Relaxed structures from a DFT study of these cases:
- the added Ir atom (originally bonded to 3 Ir) carrying 2 HCOO on Ir(111) with an adatom
- the etch reaction Ir(s) + 2 HCOOH(g) → Ir(HCOO)2(g) + H2(g) of bulk Ir (Fm-3m)
- the reaction Ir* + 2 HCOOH(g) → Ir(HCOO)2(g) + H2(g) at the added Ir atom (originally bonded to 3 Ir) on Ir(111) with an adatom
- the reaction Ir(HCOO)2* → Ir(HCOO)2(g) at the added Ir atom (originally bonded to 3 Ir) on Ir(111) with an adatom
- the reaction Ir(HCOO)* + HCOOH(g) → Ir(HCOO)2* + 0.5 H2(g) at the added Ir atom (originally bonded to 3 Ir) on Ir(111) with an adatom
- the added Ir atom (originally bonded to 3 Ir) carrying 1 HCOO on Ir(111) with an adatom

They can include metastable forms and reference structures, such as a clean host or a free molecule. Learned potentials proposed many of the starting structures, and made any amorphous part.

A slab (2 C, 2 H, 76 Ir and 4 O atoms), relaxed in r2SCAN+rVV10 with the first 25 atoms held:
84
Lattice="13.5546 0 0 6.7773 11.7386 0 0 0 25" pbc="T T F"
Ir 1.356 0.783 6
Ir 4.066 0.783 6
Ir 6.777 0.783 6
Ir 9.488 0.783 6
Ir 12.199 0.783 6
Ir 2.711 3.13 6
Ir 5.422 3.13 6
Ir 8.133 3.13 6
Ir 10.844 3.13 6
Ir 13.555 3.13 6
Ir 4.066 5.478 6
Ir 6.777 5.478 6
Ir 9.488 5.478 6
Ir 12.199 5.478 6
Ir 14.91 5.478 6
Ir 5.422 7.826 6
Ir 8.133 7.826 6
Ir 10.844 7.826 6
Ir 13.555 7.826 6
Ir 16.265 7.826 6
Ir 6.777 10.173 6
Ir 9.488 10.173 6
Ir 12.199 10.173 6
Ir 14.91 10.173 6
Ir 17.621 10.173 6
Ir 2.715 1.566 8.14
Ir 5.418 1.567 8.129
Ir 8.133 1.572 8.148
Ir 10.846 1.574 8.136
Ir 13.557 1.565 8.149
Ir 4.069 3.91 8.14
Ir 14.902 3.918 8.143
Ir 5.425 6.256 8.142
Ir 16.266 6.259 8.149
Ir 6.786 8.602 8.132
Ir 14.904 8.602 8.136
Ir 17.621 8.607 8.149
Ir 8.137 10.955 8.143
Ir 13.548 10.951 8.148
Ir 16.265 10.957 8.149
Ir 18.978 10.958 8.149
Ir 6.797 3.927 8.174
Ir 9.484 3.931 8.189
Ir 12.193 3.928 8.162
Ir 8.141 6.251 8.184
Ir 10.842 6.262 8.163
Ir 13.538 6.259 8.162
Ir 9.5 8.605 8.184
Ir 12.181 8.603 8.188
Ir 10.841 10.932 8.174
Ir 0 0 10.299
Ir 2.686 0.031 10.295
Ir 5.442 0.03 10.291
Ir 8.132 0 10.299
Ir 1.364 2.339 10.299
Ir 4.069 2.347 10.296
Ir 6.762 2.314 10.291
Ir 9.495 2.316 10.3
Ir 12.21 2.338 10.302
Ir 2.723 4.692 10.3
Ir 5.382 4.702 10.296
Ir 13.581 4.681 10.308
Ir 4.067 7.043 10.297
Ir 14.923 7.038 10.302
Ir 6.748 7.054 10.298
Ir 9.389 7.1 10.344
Ir 8.109 9.41 10.298
Ir 13.586 9.4 10.299
Ir 16.275 9.396 10.293
Ir 18.97 9.395 10.292
Ir 17.622 11.728 10.294
Ir 10.849 4.555 10.373
Ir 8.124 4.686 10.394
Ir 12.323 7.109 10.374
Ir 10.847 9.404 10.393
Ir 10.777 6.298 12.131
O 7.916 4.5 12.489
O 10.905 9.675 12.489
C 8.596 4.765 13.512
C 11.014 8.954 13.511
O 9.679 5.394 13.636
O 11.009 7.701 13.636
H 8.168 4.393 14.453
H 11.122 9.51 14.452

A slab (2 C, 2 H, 76 Ir and 4 O atoms), relaxed in r2SCAN+rVV10 with the first 25 atoms held:
84
Lattice="13.5546 0 0 6.7773 11.7386 0 0 0 25" pbc="T T F"
Ir 1.356 0.783 6
Ir 4.066 0.783 6
Ir 6.777 0.783 6
Ir 9.488 0.783 6
Ir 12.199 0.783 6
Ir 2.711 3.13 6
Ir 5.422 3.13 6
Ir 8.133 3.13 6
Ir 10.844 3.13 6
Ir 13.555 3.13 6
Ir 4.066 5.478 6
Ir 6.777 5.478 6
Ir 9.488 5.478 6
Ir 12.199 5.478 6
Ir 14.91 5.478 6
Ir 5.422 7.826 6
Ir 8.133 7.826 6
Ir 10.844 7.826 6
Ir 13.555 7.826 6
Ir 16.265 7.826 6
Ir 6.777 10.173 6
Ir 9.488 10.173 6
Ir 12.199 10.173 6
Ir 14.91 10.173 6
Ir 17.621 10.173 6
Ir 5.428 1.568 8.134
Ir 13.55 1.57 8.136
Ir 4.073 3.916 8.133
Ir 12.186 3.908 8.13
Ir 14.906 3.913 8.147
Ir 16.269 6.26 8.141
Ir 9.477 8.599 8.13
Ir 14.908 8.608 8.15
Ir 17.628 8.604 8.146
Ir 8.134 10.95 8.137
Ir 10.84 10.953 8.146
Ir 13.555 10.959 8.142
Ir 16.265 10.964 8.146
Ir 18.98 10.957 8.134
Ir 2.711 1.566 8.153
Ir 8.149 1.579 8.186
Ir 10.831 1.58 8.179
Ir 6.789 3.92 8.153
Ir 9.491 3.905 8.182
Ir 5.441 6.267 8.186
Ir 8.127 6.267 8.182
Ir 10.831 6.253 8.167
Ir 13.546 6.257 8.154
Ir 6.784 8.589 8.179
Ir 12.191 8.604 8.155
Ir 2.712 0.009 10.298
Ir 1.364 2.344 10.299
Ir 4.057 2.342 10.297
Ir 6.75 2.354 10.299
Ir 12.228 2.357 10.298
Ir 5.413 4.668 10.3
Ir 13.537 4.686 10.297
Ir 16.264 4.701 10.29
Ir 14.916 7.04 10.298
Ir 17.59 7.045 10.295
Ir 12.235 7.063 10.307
Ir 8.156 9.41 10.298
Ir 10.826 9.382 10.297
Ir 13.555 9.397 10.298
Ir 16.266 9.392 10.301
Ir 18.959 9.414 10.292
Ir 6.775 11.737 10.294
Ir 12.204 11.735 10.291
Ir 14.896 11.711 10.295
Ir 17.633 11.712 10.291
Ir 9.501 2.334 10.398
Ir 8.097 4.674 10.355
Ir 10.889 4.718 10.398
Ir 6.771 7.061 10.398
Ir 9.532 7.072 10.398
Ir 9.329 5.389 12.281
O 9.571 2.037 12.489
O 6.547 7.269 12.49
C 9.637 2.712 13.548
C 7.164 6.99 13.548
O 9.554 3.954 13.736
O 8.2 6.3 13.737
H 9.775 2.117 14.461
H 6.716 7.407 14.461

A slab (2 C, 2 H, 76 Ir and 4 O atoms), relaxed in r2SCAN+rVV10 with the first 25 atoms held:
84
Lattice="13.5546 0 0 6.7773 11.7386 0 0 0 25" pbc="T T F"
Ir 1.356 0.783 6
Ir 4.066 0.783 6
Ir 6.777 0.783 6
Ir 9.488 0.783 6
Ir 12.199 0.783 6
Ir 2.711 3.13 6
Ir 5.422 3.13 6
Ir 8.133 3.13 6
Ir 10.844 3.13 6
Ir 13.555 3.13 6
Ir 4.066 5.478 6
Ir 6.777 5.478 6
Ir 9.488 5.478 6
Ir 12.199 5.478 6
Ir 14.91 5.478 6
Ir 5.422 7.826 6
Ir 8.133 7.826 6
Ir 10.844 7.826 6
Ir 13.555 7.826 6
Ir 16.265 7.826 6
Ir 6.777 10.173 6
Ir 9.488 10.173 6
Ir 12.199 10.173 6
Ir 14.91 10.173 6
Ir 17.621 10.173 6
Ir 2.711 1.562 8.145
Ir 5.426 1.571 8.136
Ir 13.551 1.571 8.136
Ir 4.063 3.91 8.141
Ir 14.914 3.909 8.141
Ir 5.426 6.257 8.137
Ir 13.551 6.257 8.137
Ir 16.266 6.263 8.145
Ir 6.785 8.599 8.145
Ir 12.191 8.599 8.145
Ir 14.909 8.614 8.147
Ir 17.622 8.614 8.147
Ir 8.138 10.955 8.143
Ir 10.839 10.955 8.143
Ir 13.555 10.964 8.139
Ir 16.265 10.969 8.144
Ir 18.976 10.963 8.139
Ir 8.15 1.587 8.174
Ir 10.827 1.587 8.174
Ir 6.786 3.914 8.152
Ir 9.488 3.903 8.212
Ir 12.191 3.914 8.152
Ir 8.153 6.256 8.198
Ir 10.824 6.256 8.198
Ir 9.488 8.584 8.154
Ir 1.37 2.345 10.298
Ir 4.052 2.345 10.298
Ir 6.74 2.346 10.302
Ir 12.236 2.346 10.302
Ir 5.394 4.692 10.296
Ir 7.978 4.718 10.343
Ir 10.999 4.718 10.343
Ir 13.583 4.692 10.296
Ir 16.266 4.702 10.293
Ir 14.924 7.048 10.293
Ir 17.607 7.047 10.293
Ir 6.738 7.074 10.304
Ir 12.238 7.073 10.303
Ir 8.113 9.41 10.282
Ir 10.864 9.41 10.282
Ir 13.558 9.399 10.292
Ir 16.265 9.398 10.294
Ir 18.973 9.399 10.292
Ir 6.784 11.736 10.292
Ir 9.488 11.736 10.297
Ir 12.192 11.736 10.292
Ir 14.895 11.728 10.284
Ir 17.636 11.728 10.283
Ir 9.488 2.345 10.492
Ir 9.488 7.019 10.502
Ir 9.488 4.712 12.238
O 9.488 1.576 12.495
O 9.487 7.845 12.487
C 9.486 2.176 13.589
C 9.485 7.246 13.581
O 9.485 3.426 13.791
O 9.485 5.993 13.781
H 9.486 1.555 14.492
H 9.483 7.864 14.486

A molecule (2 C, 2 H, 1 Ir and 4 O atoms, net moment 1 μB), relaxed in r2SCAN+rVV10:
9
pbc="F F F"
Ir 0 0 0
O -1.932 0.349 0.558
C -1.729 1.601 0.524
O -0.554 1.953 0.195
H -2.51 2.326 0.76
O 1.932 -0.349 -0.558
C 1.729 -1.601 -0.524
O 0.554 -1.953 -0.195
H 2.51 -2.326 -0.76
